Relaxed structures from a DFT study of interstitial H in amorphous In-Ga-Zn oxide (In:Ga:Zn = 10:1:1)

They can include metastable forms and reference structures, such as a clean host or a free molecule. Learned potentials proposed many of the starting structures, and made any amorphous part.

A periodic cell (Ga6HIn60O105Zn6, charge +1), relaxed in r2SCAN:
178
Lattice="13.3499 0 0 0 13.3499 0 0 0 13.3499" pbc="T T T"
O 11.002 8.443 0.043
O 3.605 3.499 0.135
O 7.344 3.612 0.106
In 10.47 12.875 0.306
O 9.421 5.843 0.436
O 11.601 11.061 0.373
Zn 0.623 0.521 0.618
In 7.592 1.48 0.613
O 0.373 4.078 0.698
O 6.259 9.764 0.707
H 8.715 11.054 0.658
In 4.014 1.453 0.919
In 2.237 5.012 0.964
O 0.737 9.138 0.995
In 12.194 2.69 1.062
O 3.98 12.575 1.069
O 1.405 12.193 1.201
In 12.764 7.441 1.4
O 5.655 5.416 1.453
Zn 13.334 10.935 1.458
O 8.761 10.62 1.605
O 4.245 7.987 1.736
In 10.437 9.513 1.738
In 5.693 11.627 1.703
O 7.204 13.115 1.838
O 5.429 2.381 2.223
Ga 9.583 6.207 2.198
O 1.233 6.684 2.2
In 2.358 8.609 2.227
O 13.217 1.311 2.322
O 10.187 13.193 2.312
In 6.917 4.135 2.38
O 9.06 7.982 2.442
In 7.156 8.925 2.471
O 7.981 2.297 2.623
O 10.97 3.355 2.563
O 11.411 6.231 2.612
O 2.849 1.504 2.697
O 3.172 4.909 2.886
O 11.979 8.906 2.965
In 2.803 12.489 2.995
In 4.75 6.41 3.087
O 12.721 11.747 3.16
In 8.63 12.076 3.19
O 8.588 5.167 3.358
O 2.837 10.328 3.379
O 6.782 10.734 3.418
In 11.852 0.24 3.547
In 6.391 0.974 3.531
O 4.918 12.695 3.55
In 4.039 3.12 3.672
O 0.642 3.907 3.714
O 6.451 7.423 3.687
In 9.555 2.669 3.901
In 12.083 4.575 3.889
In 1.221 1.923 3.983
O 5.611 4.587 4.136
In 1.661 5.793 4.14
O 3.043 7.625 4.143
Zn 11.597 7.417 4.293
O 9.834 10.8 4.416
In 11.886 10.488 4.516
O 10.352 0.952 4.848
O 7.625 13.054 4.794
In 8.04 6.733 4.881
Ga 3.312 9.296 4.889
O 2.115 13.294 4.863
O 13.008 6.194 4.978
O 5.34 1.935 5.072
O 13.011 1.163 5.207
In 5.889 11.709 5.186
O 2.765 2.631 5.353
O 10.891 3.711 5.405
O 8.152 2.748 5.519
O 10.088 6.705 5.493
O 7.929 8.668 5.685
O 11.952 8.753 5.789
O 4.788 9.973 5.773
In 6.287 3.626 5.886
Zn 3.83 0.957 5.978
O 2.135 5.46 6.122
O 12.898 11.289 6.142
In 8.959 0.502 6.326
O 2.236 9.79 6.297
In 9.025 10.399 6.318
In 0.692 12.962 6.364
O 7.408 5.406 6.452
O 4.583 12.643 6.552
In 11.872 2.165 6.717
In 9.273 4.068 6.716
Ga 10.731 7.751 6.861
In 6.292 8.908 6.913
In 0.299 9.454 6.867
In 0.242 5.763 6.995
O 7.044 10.934 6.966
In 2.894 3.783 7.092
O 4.703 7.56 7.099
O 9.94 12.083 7.256
O 4.97 4.221 7.449
In 3.528 11.065 7.419
O 13.117 3.733 7.483
O 9.926 2.099 7.581
O 7.513 0.44 7.761
O 0.992 7.627 7.761
O 9.915 9.109 7.753
O 12.709 0.495 7.854
O 3.756 1.868 7.936
In 5.865 6.059 7.984
O 11.847 6.791 7.99
O 1.88 12.331 8.089
O 9.42 4.997 8.484
In 2.981 7.779 8.461
O 7.182 8.1 8.708
O 12.925 9.952 8.735
In 6.684 12.172 8.69
O 7.21 3.04 8.825
O 2.147 4.725 8.798
In 11.317 11.971 8.811
O 2.882 9.8 9.132
In 3.203 0.219 9.23
In 5.179 2.893 9.23
O 4.673 11.861 9.164
In 8.564 1.461 9.275
In 0.48 3.651 9.486
Ga 13.335 0.748 9.617
In 10.814 5.884 9.64
O 4.362 6.742 9.638
In 13.076 7.937 9.648
In 8.996 9.198 9.603
Ga 8.206 4.394 9.768
O 6.733 5.449 9.79
O 1.637 1.561 9.875
In 1.056 10.966 9.899
O 7.734 10.869 10
O 10.158 0.234 10.101
O 12.403 2.24 10.163
O 12.665 5.334 10.24
O 12.889 12.424 10.193
O 1.639 7.33 10.364
O 10.443 10.713 10.362
O 7.256 0.173 10.465
O 10.944 7.875 10.509
O 4.466 1.22 10.586
In 6.401 7.378 10.563
In 2.924 5.595 10.706
O 9.109 2.988 10.754
O 4.368 3.934 10.919
In 4.073 10.548 10.865
Zn 8.973 12.233 10.874
O 9.268 5.582 11.096
O 2.508 12.006 11.053
O 5.535 9.127 11.311
O 0.158 9.496 11.287
O 1.469 4.08 11.384
Ga 5.755 0.2 11.525
In 10.886 1.77 11.471
O 8.221 8.523 11.503
In 2.825 2.481 11.619
In 11.584 9.921 11.907
O 5.472 11.802 12.017
In 7.092 10.379 12.096
In 13.022 4.88 12.255
In 9.667 7.28 12.292
O 5.851 6.542 12.363
In 1.494 8.164 12.358
O 3.129 9.451 12.541
O 11.278 3.616 12.671
In 9.206 4.082 12.657
O 8.791 11.661 12.726
O 2.889 6.408 12.803
O 13.211 6.841 12.827
In 5.391 4.581 12.889
O 2.299 1.003 12.992
O 5.763 1.25 13.013
O 9.44 1.296 13.041
Zn 2.649 12.259 12.983
O 12.148 0.869 13.134
In 4.688 8.108 13.101

A periodic cell (Ga6HIn60O105Zn6, charge +1), relaxed in HSE06:
178
Lattice="13.3499 0 0 0 13.3499 0 0 0 13.3499" pbc="T T T"
O 3.613 3.49 0.121
O 7.361 3.609 0.088
In 10.47 12.875 0.345
O 9.439 5.878 0.407
O 11.61 11.084 0.351
Zn 0.633 0.529 0.642
In 7.603 1.491 0.621
O 0.386 4.054 0.688
H 8.725 11.076 0.705
O 6.306 9.841 0.76
In 4.024 1.454 0.926
In 2.238 4.995 0.957
O 0.744 9.122 1.02
In 12.196 2.691 1.084
O 3.998 12.581 1.089
O 1.418 12.197 1.218
O 5.66 5.398 1.43
In 12.784 7.43 1.436
Zn 13.345 10.936 1.457
O 4.225 7.964 1.678
In 10.46 9.516 1.689
O 8.827 10.675 1.654
In 5.724 11.66 1.732
O 7.221 13.146 1.868
O 5.436 2.384 2.224
Ga 9.578 6.242 2.172
O 1.244 6.676 2.216
In 2.371 8.601 2.233
O 13.22 1.316 2.341
O 10.18 13.25 2.334
In 6.925 4.149 2.379
O 9.07 8.02 2.392
In 7.185 8.968 2.487
O 7.986 2.329 2.625
O 10.981 3.336 2.59
O 11.406 6.225 2.609
O 2.858 1.524 2.696
O 3.178 4.908 2.867
In 4.766 6.42 3.046
O 11.956 8.899 2.957
In 2.825 12.481 3.002
O 12.638 11.735 3.13
In 8.654 12.107 3.229
O 8.565 5.227 3.326
O 2.849 10.315 3.386
O 6.821 10.764 3.448
In 6.396 0.989 3.535
In 11.859 0.244 3.557
O 6.463 7.439 3.647
O 4.933 12.7 3.562
In 4.043 3.126 3.658
O 0.635 3.896 3.725
In 9.563 2.634 3.908
In 12.082 4.569 3.894
In 1.231 1.917 3.988
O 5.606 4.603 4.11
In 1.67 5.771 4.131
O 3.08 7.619 4.125
Zn 11.587 7.408 4.298
In 11.874 10.476 4.513
O 9.84 10.85 4.483
O 7.628 13.088 4.81
O 2.087 13.292 4.832
O 10.354 0.942 4.868
In 8.027 6.747 4.88
Ga 3.345 9.285 4.889
O 13.01 6.18 4.97
O 5.354 1.965 5.06
O 13.012 1.164 5.211
In 5.907 11.716 5.194
O 2.781 2.627 5.348
O 10.888 3.706 5.402
O 8.154 2.792 5.509
O 10.074 6.732 5.496
O 7.917 8.671 5.693
O 11.963 8.751 5.793
O 4.812 9.977 5.773
In 6.29 3.662 5.851
Zn 3.862 0.971 5.981
O 2.124 5.424 6.104
O 12.988 11.252 6.066
O 2.284 9.741 6.319
In 9.022 10.394 6.342
In 8.971 0.486 6.351
O 7.391 5.426 6.444
In 0.689 12.959 6.358
O 4.572 12.633 6.527
In 11.87 2.166 6.715
In 9.281 4.064 6.708
In 0.332 9.434 6.84
Ga 10.741 7.759 6.866
In 6.298 8.92 6.924
In 0.245 5.747 6.979
O 7.055 10.946 6.979
In 2.902 3.771 7.084
O 4.716 7.573 7.115
O 9.948 12.083 7.277
O 4.974 4.205 7.433
In 3.53 11.069 7.414
O 13.078 3.743 7.497
O 9.922 2.09 7.575
O 1.013 7.596 7.731
O 7.538 0.431 7.792
O 12.721 0.511 7.847
O 9.895 9.095 7.761
O 3.764 1.857 7.944
In 5.825 6.048 7.971
O 11.857 6.785 7.985
O 1.893 12.337 8.074
In 2.975 7.796 8.449
O 9.431 4.971 8.474
O 7.163 8.185 8.734
O 13.004 9.904 8.715
In 6.685 12.173 8.707
O 2.13 4.662 8.79
O 7.183 3.039 8.898
In 11.234 12.066 8.882
O 2.903 9.799 9.132
O 4.673 11.863 9.149
In 3.209 0.209 9.23
In 5.158 2.878 9.232
In 8.552 1.48 9.297
In 0.449 3.635 9.49
Ga 0.003 0.734 9.609
In 10.816 5.878 9.621
O 4.318 6.729 9.623
In 13.064 7.954 9.615
In 8.962 9.236 9.6
O 6.762 5.509 9.733
Ga 8.205 4.41 9.763
O 1.647 1.534 9.881
In 1.059 10.952 9.895
O 7.716 10.892 10.032
O 10.132 0.243 10.13
O 12.415 2.198 10.197
O 12.887 12.408 10.16
O 12.611 5.248 10.27
O 1.577 7.296 10.359
O 10.433 10.713 10.358
O 7.245 0.189 10.478
O 10.968 7.847 10.486
O 4.456 1.21 10.593
In 6.401 7.395 10.552
In 2.893 5.572 10.676
O 9.129 3.002 10.757
O 4.353 3.921 10.902
In 4.072 10.531 10.865
Zn 8.91 12.272 10.934
O 9.263 5.592 11.076
O 2.504 11.975 11.056
O 0.14 9.506 11.287
O 1.459 4.063 11.376
O 5.525 9.108 11.358
Ga 5.744 0.196 11.534
In 10.886 1.778 11.501
O 8.22 8.519 11.487
In 2.816 2.475 11.616
In 11.583 9.956 11.894
O 5.459 11.793 11.989
In 7.073 10.365 12.134
In 13.017 4.864 12.267
O 5.801 6.493 12.304
In 9.688 7.297 12.252
In 1.436 8.143 12.34
O 3.092 9.381 12.48
In 9.206 4.122 12.641
O 11.261 3.609 12.708
O 2.853 6.38 12.781
O 8.777 11.632 12.752
In 5.393 4.548 12.882
O 13.197 6.813 12.873
O 2.313 1.007 12.999
O 5.775 1.231 13.03
O 9.417 1.23 13.014
In 4.584 7.998 13.035
Zn 2.66 12.28 12.99
O 12.137 0.883 13.169
O 10.998 8.477 13.34

A periodic cell (Ga6HIn60O105Zn6, charge -1), relaxed in r2SCAN:
178
Lattice="13.3499 0 0 0 13.3499 0 0 0 13.3499" pbc="T T T"
O 11.035 8.545 0.008
O 3.622 3.497 0.143
O 7.371 3.62 0.11
In 10.469 12.774 0.252
O 9.482 5.881 0.408
Zn 0.633 0.513 0.618
In 7.632 1.461 0.595
O 0.394 4.088 0.705
O 6.218 9.728 0.708
O 11.658 10.996 0.787
In 4.048 1.452 0.926
In 12.209 2.687 1.041
In 2.252 5.018 0.973
O 0.799 9.151 1.008
O 4.003 12.574 1.075
O 1.419 12.195 1.25
O 5.692 5.396 1.45
In 12.771 7.502 1.374
O 4.208 7.895 1.7
O 8.658 10.444 1.722
Zn 0.04 10.926 1.679
In 5.696 11.597 1.723
In 10.412 9.511 1.789
O 7.196 13.102 1.824
O 5.451 2.38 2.237
Ga 9.65 6.148 2.185
O 1.228 6.679 2.201
In 2.378 8.578 2.239
O 13.243 1.31 2.325
O 10.229 13.119 2.282
In 6.945 4.105 2.365
O 11.001 3.381 2.539
In 7.276 8.966 2.476
O 8.007 2.268 2.609
O 11.483 6.217 2.58
O 9.143 7.869 2.63
O 2.873 1.512 2.702
O 3.206 4.921 2.89
O 12.029 8.927 3.002
In 2.826 12.509 3.002
In 4.803 6.403 3.074
In 8.636 12.004 3.108
O 8.646 5.091 3.341
O 2.929 10.342 3.31
In 11.863 0.228 3.513
In 6.438 0.966 3.539
O 6.666 10.708 3.461
O 12.948 11.783 3.466
O 6.495 7.436 3.644
O 4.92 12.744 3.572
In 4.064 3.121 3.68
O 0.691 3.907 3.717
In 9.575 2.712 3.874
In 12.136 4.583 3.86
In 1.238 1.915 3.976
O 5.638 4.591 4.13
In 1.693 5.804 4.137
O 3.042 7.663 4.167
Zn 11.636 7.425 4.26
O 9.866 10.803 4.438
In 11.892 10.504 4.624
O 10.371 0.985 4.801
In 8.109 6.755 4.813
O 7.679 13.01 4.757
Ga 3.319 9.356 4.858
O 2.153 13.287 4.886
O 13.049 6.198 4.971
O 13.017 1.155 5.141
O 5.375 1.945 5.077
In 5.899 11.724 5.194
O 2.792 2.621 5.359
O 10.919 3.749 5.378
O 8.165 2.76 5.483
O 10.139 6.743 5.474
O 7.924 8.659 5.692
O 12.051 8.739 5.795
O 4.764 9.978 5.823
In 6.315 3.643 5.887
Zn 3.855 0.957 5.969
O 2.184 5.43 6.104
O 2.171 10.012 6.145
In 9.028 0.473 6.294
In 8.985 10.397 6.294
In 0.701 12.935 6.333
O 7.444 5.431 6.417
O 12.747 11.303 6.459
O 4.626 12.666 6.566
In 11.919 2.212 6.657
In 9.286 4.044 6.701
Ga 10.801 7.749 6.855
In 6.292 8.9 6.919
In 0.395 9.373 6.865
In 0.295 5.761 6.988
O 7.025 10.923 6.978
In 2.94 3.777 7.102
O 4.733 7.537 7.131
O 9.956 12.038 7.218
In 3.557 11.085 7.418
O 9.969 2.11 7.531
O 13.124 3.779 7.49
O 5.01 4.229 7.463
O 7.573 0.428 7.705
O 12.93 0.711 7.734
O 1.108 7.59 7.721
O 10.002 9.149 7.711
O 3.782 1.874 7.956
In 5.935 6.057 8.003
O 11.907 6.766 7.962
O 1.921 12.313 8.077
O 9.412 4.993 8.46
In 3.032 7.747 8.52
In 11.523 11.457 8.473
O 7.219 8.071 8.696
O 13.019 9.794 8.744
In 6.723 12.198 8.708
O 7.235 3.056 8.78
O 2.183 4.703 8.815
O 2.928 9.791 9.103
In 3.18 0.226 9.236
O 4.692 11.876 9.169
In 8.581 1.458 9.257
In 5.218 2.868 9.251
Ga 13.273 0.724 9.541
In 0.511 3.599 9.482
In 10.861 5.787 9.595
In 9.026 9.162 9.579
O 4.4 6.73 9.689
Ga 8.228 4.388 9.783
O 6.763 5.452 9.823
In 13.046 7.881 9.756
O 1.603 1.523 9.908
In 1.116 10.918 9.915
O 12.899 12.327 9.886
O 7.817 10.89 9.968
O 10.134 0.334 10.112
O 12.391 2.225 10.148
O 12.728 5.328 10.225
O 10.555 10.568 10.203
O 7.13 0.269 10.352
O 1.65 7.351 10.371
O 10.96 7.753 10.408
O 4.413 1.224 10.619
In 6.471 7.393 10.602
In 2.943 5.58 10.733
Zn 9.257 12.114 10.73
O 9.081 2.995 10.771
O 4.404 3.926 10.933
In 4.157 10.575 10.867
O 9.312 5.577 11.084
O 2.53 11.98 11.078
O 5.647 9.183 11.308
O 0.148 9.546 11.346
O 1.485 4.054 11.383
Ga 5.75 0.213 11.524
In 10.896 1.739 11.5
O 8.276 8.493 11.485
In 2.829 2.46 11.633
O 5.525 11.818 12.042
H 11.429 12.191 11.988
In 11.652 10.285 12.055
In 9.812 7.309 12.232
In 7.229 10.439 12.165
In 13.051 4.885 12.258
O 5.832 6.564 12.374
In 1.521 8.186 12.374
O 3.182 9.452 12.502
O 11.306 3.643 12.643
O 8.905 11.641 12.566
In 9.234 4.101 12.653
O 2.84 6.381 12.789
O 13.201 6.864 12.8
In 5.412 4.586 12.885
O 2.33 0.983 13.018
O 5.787 1.277 13.007
Zn 2.66 12.243 13.01
O 9.511 1.343 13.13
In 4.791 8.21 13.124
O 12.22 0.94 13.15

A periodic cell (Ga6HIn60O105Zn6, charge -1), relaxed in HSE06:
178
Lattice="13.3499 0 0 0 13.3499 0 0 0 13.3499" pbc="T T T"
O 3.629 3.491 0.14
O 7.38 3.629 0.102
In 10.463 12.762 0.255
O 9.499 5.903 0.381
Zn 0.637 0.521 0.638
In 7.635 1.477 0.607
O 0.39 4.073 0.703
O 6.238 9.754 0.716
O 11.674 11.003 0.768
In 4.057 1.456 0.938
In 2.245 4.998 0.975
O 0.815 9.131 1.024
In 12.201 2.686 1.051
O 4.022 12.573 1.095
O 1.429 12.2 1.271
O 5.697 5.384 1.44
In 12.789 7.494 1.4
O 4.188 7.875 1.67
In 10.42 9.523 1.736
Zn 0.047 10.922 1.686
In 5.721 11.621 1.744
O 8.684 10.48 1.778
O 7.209 13.122 1.85
O 5.456 2.38 2.247
Ga 9.644 6.177 2.16
O 1.23 6.673 2.224
O 13.244 1.319 2.336
In 2.384 8.564 2.254
O 10.249 13.113 2.28
In 6.95 4.114 2.364
In 7.302 8.996 2.487
O 8.007 2.289 2.616
O 11.008 3.359 2.564
O 11.477 6.211 2.575
O 9.153 7.904 2.556
O 2.88 1.528 2.709
O 3.207 4.92 2.882
In 4.814 6.409 3.045
O 12.005 8.928 2.985
In 2.842 12.504 3.009
In 8.661 12.037 3.138
O 8.627 5.139 3.312
O 2.925 10.332 3.318
In 11.87 0.231 3.511
In 6.441 0.975 3.549
O 6.653 10.715 3.466
O 12.91 11.773 3.47
O 6.514 7.438 3.604
O 4.927 12.757 3.587
In 4.067 3.126 3.675
O 0.68 3.899 3.738
In 9.579 2.688 3.885
In 12.131 4.58 3.861
In 1.242 1.911 3.982
O 5.631 4.606 4.112
In 1.695 5.785 4.136
O 3.064 7.66 4.163
Zn 11.63 7.427 4.25
O 9.86 10.829 4.486
In 11.873 10.503 4.631
O 10.343 0.951 4.779
In 8.088 6.753 4.822
O 7.678 13.019 4.769
Ga 3.331 9.352 4.862
O 2.12 13.285 4.862
O 13.044 6.191 4.964
O 13.002 1.163 5.138
O 5.391 1.976 5.071
In 5.906 11.726 5.197
O 2.805 2.62 5.362
O 10.919 3.742 5.376
O 8.163 2.816 5.468
O 10.124 6.785 5.456
O 7.896 8.654 5.696
O 12.065 8.746 5.796
O 4.767 9.986 5.831
In 6.315 3.682 5.863
Zn 3.889 0.975 5.977
O 2.164 5.403 6.1
O 2.188 9.995 6.157
In 9.076 0.422 6.319
In 8.969 10.376 6.305
In 0.7 12.941 6.331
O 7.423 5.454 6.423
O 12.769 11.296 6.456
O 4.623 12.662 6.55
In 11.943 2.232 6.665
In 9.298 4.009 6.711
Ga 10.811 7.749 6.849
In 6.281 8.909 6.929
In 0.413 9.362 6.853
In 0.29 5.763 6.977
O 7.026 10.927 6.985
In 2.949 3.774 7.102
O 4.729 7.555 7.161
O 9.981 11.995 7.226
In 3.555 11.096 7.413
O 9.989 2.084 7.509
O 13.089 3.812 7.515
O 5.012 4.225 7.454
O 7.625 0.406 7.721
O 13.005 0.771 7.721
O 1.125 7.58 7.699
O 9.985 9.127 7.711
O 3.797 1.875 7.969
In 5.904 6.056 7.997
O 11.913 6.766 7.956
O 1.939 12.326 8.066
O 9.429 4.962 8.452
In 3.02 7.762 8.537
In 11.537 11.387 8.459
O 7.194 8.124 8.71
O 13.045 9.776 8.731
In 6.717 12.209 8.713
O 7.218 3.054 8.823
O 2.182 4.64 8.824
O 2.926 9.799 9.106
In 3.181 0.234 9.233
O 4.687 11.878 9.158
In 8.562 1.461 9.284
In 5.205 2.869 9.262
Ga 13.282 0.71 9.534
In 0.491 3.581 9.491
In 10.869 5.778 9.582
In 8.984 9.184 9.562
O 4.365 6.714 9.686
Ga 8.227 4.4 9.776
O 6.782 5.496 9.788
In 13.036 7.894 9.758
O 12.904 12.306 9.827
O 1.607 1.498 9.928
In 1.121 10.911 9.924
O 7.822 10.92 9.967
O 10.104 0.359 10.147
O 12.397 2.19 10.17
O 12.696 5.268 10.25
O 10.56 10.537 10.184
O 7.078 0.296 10.328
O 1.613 7.33 10.364
O 10.993 7.721 10.403
O 4.39 1.228 10.634
In 6.452 7.404 10.596
In 2.92 5.557 10.727
Zn 9.297 12.096 10.736
O 9.079 3.012 10.777
O 4.406 3.928 10.937
In 4.154 10.577 10.862
O 9.313 5.587 11.063
O 2.525 11.955 11.094
O 5.656 9.202 11.308
O 0.15 9.544 11.342
O 1.472 4.031 11.383
Ga 5.734 0.223 11.529
In 10.892 1.744 11.521
O 8.273 8.486 11.454
In 2.821 2.456 11.641
In 11.655 10.286 12.044
O 5.52 11.821 12.02
H 11.432 12.184 11.969
In 7.225 10.459 12.149
In 9.815 7.321 12.201
In 13.048 4.88 12.271
O 5.787 6.578 12.357
In 1.514 8.154 12.372
O 3.184 9.399 12.462
In 9.229 4.131 12.636
O 8.926 11.595 12.564
O 11.289 3.637 12.665
O 2.775 6.33 12.773
O 13.187 6.852 12.834
In 5.399 4.6 12.886
O 2.343 0.989 13.035
O 5.797 1.257 13.029
Zn 2.667 12.263 13.026
O 9.489 1.293 13.121
In 4.818 8.251 13.129
O 12.208 0.944 13.17
O 11.014 8.578 13.305

A periodic cell (Ga6HIn60O105Zn6, charge +1), relaxed in r2SCAN:
178
Lattice="13.3499 0 0 0 13.3499 0 0 0 13.3499" pbc="T T T"
O 10.966 8.433 0.016
O 3.607 3.498 0.114
O 7.344 3.601 0.092
In 10.39 12.814 0.265
O 11.606 11.034 0.39
O 9.385 5.842 0.467
Zn 0.597 0.504 0.578
In 7.584 1.472 0.603
O 0.397 4.058 0.681
O 6.516 10.067 0.676
In 4.009 1.461 0.91
In 12.201 2.675 1.047
In 2.248 5.004 0.969
O 0.757 9.153 0.975
H 7.438 10.157 1.091
O 3.979 12.585 1.065
O 1.399 12.196 1.184
O 5.662 5.412 1.417
In 12.79 7.462 1.413
Zn 13.327 10.938 1.471
O 4.297 8.04 1.66
In 10.41 9.527 1.682
In 5.658 11.657 1.805
O 8.652 10.409 1.946
O 7.197 13.128 1.857
O 5.428 2.401 2.205
Ga 9.653 6.136 2.231
O 1.278 6.707 2.173
In 2.409 8.646 2.17
O 13.235 1.31 2.308
O 10.215 13.147 2.277
In 6.92 4.135 2.357
O 7.987 2.297 2.607
O 11.018 3.342 2.575
O 11.494 6.176 2.592
O 2.849 1.538 2.684
O 9.283 7.868 2.744
O 3.218 4.959 2.875
O 11.989 8.933 2.921
In 4.81 6.471 3.026
In 2.776 12.529 2.975
O 12.754 11.766 3.188
In 8.644 12.13 3.18
O 2.891 10.371 3.322
O 8.658 5.045 3.371
In 7.62 9.039 3.355
In 11.851 0.259 3.523
In 6.399 1.015 3.529
O 6.623 10.797 3.543
O 4.876 12.789 3.581
In 4.05 3.158 3.66
O 0.7 3.938 3.693
O 6.53 7.33 3.763
In 9.55 2.73 3.888
In 12.136 4.563 3.904
In 1.222 1.941 3.969
O 5.656 4.59 4.125
In 1.697 5.846 4.121
O 3.094 7.68 4.094
Zn 11.557 7.422 4.24
In 11.856 10.495 4.49
O 9.803 10.844 4.484
O 10.329 0.968 4.792
Ga 3.323 9.354 4.848
O 7.623 13.09 4.792
In 8.088 6.557 4.921
O 2.105 13.317 4.854
O 13.023 6.223 4.964
O 5.335 1.952 5.073
O 13.01 1.177 5.195
In 5.851 11.819 5.247
O 2.765 2.663 5.334
O 10.916 3.712 5.413
O 8.165 2.747 5.532
O 10.105 6.647 5.531
O 7.946 8.72 5.526
O 11.942 8.749 5.752
O 4.773 10.014 5.799
Zn 3.797 0.989 5.949
In 6.29 3.618 5.894
O 2.165 5.5 6.102
O 2.2 9.875 6.211
O 12.83 11.309 6.153
In 8.959 0.546 6.303
In 0.681 12.951 6.341
In 9.043 10.472 6.38
O 7.429 5.361 6.511
O 4.535 12.696 6.598
In 11.899 2.175 6.714
In 9.306 4.034 6.75
Ga 10.763 7.738 6.846
In 0.292 9.473 6.824
In 6.301 8.918 6.862
In 0.267 5.783 6.975
O 7.045 10.938 6.961
In 2.896 3.809 7.075
O 4.714 7.569 7.076
O 9.94 12.146 7.284
O 4.97 4.241 7.445
In 3.509 11.058 7.417
O 13.143 3.746 7.464
O 9.953 2.097 7.583
O 7.508 0.453 7.74
O 1.007 7.66 7.719
O 9.881 9.075 7.704
O 12.724 0.501 7.852
O 3.746 1.899 7.916
In 5.861 6.077 7.99
O 11.875 6.804 7.997
O 1.868 12.333 8.08
In 2.982 7.773 8.442
O 9.442 4.997 8.497
O 7.183 8.103 8.642
O 12.942 9.972 8.701
In 6.682 12.189 8.69
O 7.217 3.05 8.818
O 2.132 4.768 8.769
In 11.376 12.005 8.769
O 2.878 9.791 9.112
O 4.671 11.843 9.141
In 3.218 0.224 9.183
In 5.182 2.897 9.208
In 8.566 1.463 9.268
In 0.481 3.668 9.474
Ga 0.005 0.762 9.62
O 4.363 6.763 9.634
In 13.068 7.97 9.614
In 9.047 9.186 9.588
In 10.825 5.891 9.652
Ga 8.214 4.398 9.772
O 6.76 5.479 9.776
O 1.657 1.569 9.856
O 7.771 10.868 9.939
In 1.06 10.972 9.895
O 10.188 0.264 10.065
O 12.421 2.249 10.17
O 12.666 5.328 10.248
O 12.909 12.44 10.195
O 1.617 7.331 10.343
O 10.492 10.707 10.277
O 7.258 0.177 10.442
O 4.467 1.228 10.549
In 6.438 7.412 10.544
O 10.919 7.886 10.481
O 9.111 2.988 10.75
In 2.921 5.595 10.68
Zn 9.05 12.228 10.803
O 4.365 3.932 10.892
In 4.082 10.529 10.855
O 2.515 11.988 11.049
O 9.28 5.571 11.114
O 0.118 9.504 11.265
O 1.478 4.086 11.364
O 5.559 9.124 11.366
Ga 5.751 0.219 11.496
In 10.895 1.762 11.473
O 8.221 8.52 11.455
In 2.823 2.477 11.598
In 11.542 9.943 11.9
O 5.461 11.821 11.933
In 7.14 10.472 12.018
In 13.033 4.88 12.258
O 5.856 6.481 12.295
In 9.629 7.268 12.298
In 1.444 8.176 12.331
O 3.118 9.404 12.496
O 8.916 11.621 12.614
O 11.287 3.617 12.673
In 9.215 4.067 12.667
O 2.883 6.403 12.779
O 13.197 6.843 12.836
In 5.41 4.534 12.86
O 2.295 1.003 12.976
O 5.755 1.261 12.992
O 9.435 1.319 13.047
In 4.59 7.948 13.001
Zn 2.653 12.273 12.968
O 12.122 0.845 13.128
